Relaxed structures from a DFT study of the aqueous cleavage of the Si-O bond of Si(OSiH3)(OH)2-OSiH3 (a cluster model of SiO2) by H2PO4⁻; 3 further explicit waters

They can include metastable forms and fragments. Learned potentials proposed many of the starting structures.

The reactants' complex (16 H, 11 O, 1 P and 3 Si atoms, charge -1, singlet), relaxed in B3LYP-D4 in a continuum of water:
31
pbc="F F F"
O -1.303 0.894 -0.588
Si 0.211 0.622 -1.095
O 1.282 0.77 0.135
O 0.616 1.684 -2.247
Si 0.263 2.955 -3.233
O 0.326 -0.884 -1.737
Si 0.903 -1.617 -3.112
O -1.259 2.077 4.167
P -0.695 1.296 3.03
O 0.377 2.227 2.275
O 0.155 0.084 3.643
O -1.66 0.747 1.995
O -2.465 -1.806 1.775
O -0.313 -2.782 0.414
O 1.458 -1.325 1.768
H -1.473 0.86 0.402
H 1.46 -0.031 0.704
H 1.31 3.988 -3.065
H 0.25 2.479 -4.636
H -1.063 3.518 -2.881
H 0.15 -1.131 -4.291
H 0.703 -3.072 -2.94
H 2.343 -1.312 -3.279
H 0.761 1.801 1.468
H 0.63 -0.478 2.969
H -2.534 -2.206 2.655
H -2.179 -0.868 1.937
H -1.134 -2.47 0.877
H -0.265 -2.25 -0.401
H 0.86 -1.985 1.312
H 2.285 -1.784 1.979

The products' complex (16 H, 11 O, 1 P and 3 Si atoms, charge -1, singlet), relaxed in B3LYP-D4 in a continuum of water:
31
pbc="F F F"
O 0.54 -2.813 -0.632
Si 0.033 -1.29 -0.891
O -1.543 -1.352 -1.265
O 0.881 -0.573 -2.076
Si 2.292 0.009 -2.689
O -2.25 0.933 2.058
Si -2.813 -0.419 2.832
O 0.211 -0.404 0.482
P 1.172 0.631 1.233
O 1.613 1.653 0.095
O 0.318 1.313 2.269
O 2.407 -0.079 1.703
O -0.402 2.702 -1.233
O -2.54 1.077 -0.635
O 2.917 -2.504 0.61
H 1.437 -2.853 -0.201
H -2.038 -0.505 -1.115
H 3.41 -0.219 -1.745
H 2.571 -0.709 -3.957
H 2.146 1.454 -2.973
H -4.267 -0.489 2.556
H -2.584 -0.326 4.297
H -2.152 -1.648 2.326
H 0.845 2.087 -0.393
H -1.259 1.115 2.139
H -1.199 2.139 -1.074
H -0.215 2.614 -2.181
H -2.521 1.065 0.357
H -3.425 1.382 -0.885
H 2.786 -1.609 1.024
H 3.63 -2.38 -0.035

An intermediate (16 H, 11 O, 1 P and 3 Si atoms, charge -1, singlet), relaxed in B3LYP-D4 in a continuum of water:
31
pbc="F F F"
O -1.376 -1.224 -0.349
Si -0.652 -0.274 0.842
O 0.788 -0.77 1.568
O -1.613 -1.014 2.097
Si -2.654 -0.381 3.182
O -1.259 1.244 1.18
Si -0.974 2.75 0.582
O 0.343 0.496 -0.483
P 1.535 0.39 -1.441
O 2.734 1.227 -0.855
O 1.224 0.874 -2.82
O 2.071 -1.102 -1.425
O 0.081 -2.594 -2.224
O 2.922 0.865 1.717
O -0.185 -0.869 -4.38
H -2.056 -1.798 0.033
H 0.621 -1.263 2.384
H -3.829 0.267 2.541
H -2.012 0.612 4.084
H -3.16 -1.496 4.027
H 0.44 3.162 0.751
H -1.359 2.872 -0.844
H -1.825 3.675 1.374
H 2.159 0.231 1.763
H 0.345 -0.197 -3.881
H 1.372 -1.769 -1.738
H -0.087 -2.109 -3.067
H 3.704 0.348 1.964
H 2.879 1.114 0.144
H 0.356 -1.097 -5.151
H -0.535 -2.174 -1.575
